Relaxed crystal structures

Zr2NbN3 (R3m), relaxed in r2SCAN:
{"group": "R3m", "cell": {"a": 3.13, "c": 24.526}, "sites": [["Zr", "3a", 0, 0, 0], ["Zr", "3a", 0, 0, 0.2251], ["Nb", "3a", 0, 0, 0.7783], ["N", "3a", 0, 0, 0.3905], ["N", "3a", 0, 0, 0.4986], ["N", "3a", 0, 0, 0.6155]]}

Zr2MoN3 (Cmcm), relaxed in r2SCAN:
{"group": "Cmcm", "cell": {"a": 9.179, "b": 5.314, "c": 5.55}, "sites": [["Mo", "4c", 0, 0.338, 0.25], ["Zr", "8g", 0.3344, 0.3332, 0.25], ["N", "4a", 0, 0, 0], ["N", "8e", 0.3389, 0, 0]]}

Zr4TaNbN6 (P-6m2), relaxed in r2SCAN:
{"group": "P-6m2", "cell": {"a": 3.125, "c": 16.366}, "sites": [["Ta", "1a", 0, 0, 0], ["Nb", "1d", "1/3", "2/3", 0.5], ["Zr", "2h", "1/3", "2/3", 0.1688], ["Zr", "2i", "2/3", "1/3", 0.3307], ["N", "2i", "2/3", "1/3", 0.0803], ["N", "2g", 0, 0, 0.2451], ["N", "2g", 0, 0, 0.419]]}

Zr4TaNbN6 (Pm), relaxed in r2SCAN:
{"group": "Pm", "cell": {"a": 5.434, "b": 3.132, "c": 8.343, "beta": 102.55}, "sites": [["Zr", "1a", 0, 0, 0], ["Zr", "1b", 0.4972, 0.5, -0.0057], ["Ta", "1a", 0.7744, 0, 0.3237], ["Zr", "1b", 0.2773, 0.5, 0.3279], ["Nb", "1a", 0.2226, 0, 0.6686], ["Zr", "1b", 0.7239, 0.5, 0.6643], ["N", "1a", 0.3923, 0, 0.1565], ["N", "1b", 0.88, 0.5, 0.1604], ["N", "1a", 0.5042, 0, 0.4949], ["N", "1b", -0.0052, 0.5, 0.4938], ["N", "1a", 0.6121, 0, 0.8365], ["N", "1b", 0.1119, 0.5, 0.8344]]}

Zr4NbWN6 (Pm), relaxed in r2SCAN:
{"group": "Pm", "cell": {"a": 5.38, "b": 3.104, "c": 8.395, "beta": 102.43}, "sites": [["Zr", "1a", 0, 0, 0], ["Zr", "1b", 0.4996, 0.5, 0.0003], ["W", "1a", 0.7782, 0, 0.3301], ["Zr", "1b", 0.2795, 0.5, 0.3355], ["Zr", "1a", 0.2232, 0, 0.6706], ["Nb", "1b", 0.7242, 0.5, 0.6749], ["N", "1a", 0.3963, 0, 0.1676], ["N", "1b", 0.8817, 0.5, 0.1709], ["N", "1a", 0.5201, 0, 0.5023], ["N", "1b", 0.9795, 0.5, 0.4949], ["N", "1a", 0.6155, 0, 0.838], ["N", "1b", 0.1098, 0.5, 0.8384]]}

Zr2MoN3 (Cmcm), relaxed in r2SCAN:
{"group": "Cmcm", "cell": {"a": 3.084, "b": 15.807, "c": 5.55}, "sites": [["Mo", "4c", 0, 0.779, 0.25], ["Zr", "4c", 0, 0.1171, 0.25], ["Zr", "4c", 0, 0.4418, 0.25], ["N", "4a", 0, 0, 0], ["N", "8f", 0, 0.3258, 0.0035]]}

Zr2MoN3 (P-62m), relaxed in r2SCAN:
{"group": "P-62m", "cell": {"a": 5.362, "c": 2.969}, "sites": [["Mo", "1a", 0, 0, 0], ["Zr", "2d", "1/3", "2/3", 0.5], ["N", "3f", 0.3714, 0, 0]]}

Zr4TaNbN6 (P-62m), relaxed in r2SCAN:
{"group": "P-62m", "cell": {"a": 5.395, "c": 6.048}, "sites": [["Ta", "1a", 0, 0, 0], ["Nb", "1b", 0, 0, 0.5], ["Zr", "4h", "1/3", "2/3", 0.2507], ["N", "3f", 0.376, 0, 0], ["N", "3g", 0.3807, 0, 0.5]]}

Zr4TaNbN6 (R3m), relaxed in r2SCAN:
{"group": "R3m", "cell": {"a": 3.125, "c": 49.083}, "sites": [["Zr", "3a", 0, 0, 0], ["Zr", "3a", 0, 0, 0.1125], ["Zr", "3a", 0, 0, 0.5], ["Zr", "3a", 0, 0, 0.6125], ["Ta", "3a", 0, 0, 0.3891], ["Nb", "3a", 0, 0, 0.8891], ["N", "3a", 0, 0, 0.6955], ["N", "3a", 0, 0, 0.749], ["N", "3a", 0, 0, 0.8076], ["N", "3a", 0, 0, 0.1952], ["N", "3a", 0, 0, 0.2493], ["N", "3a", 0, 0, 0.3077]]}
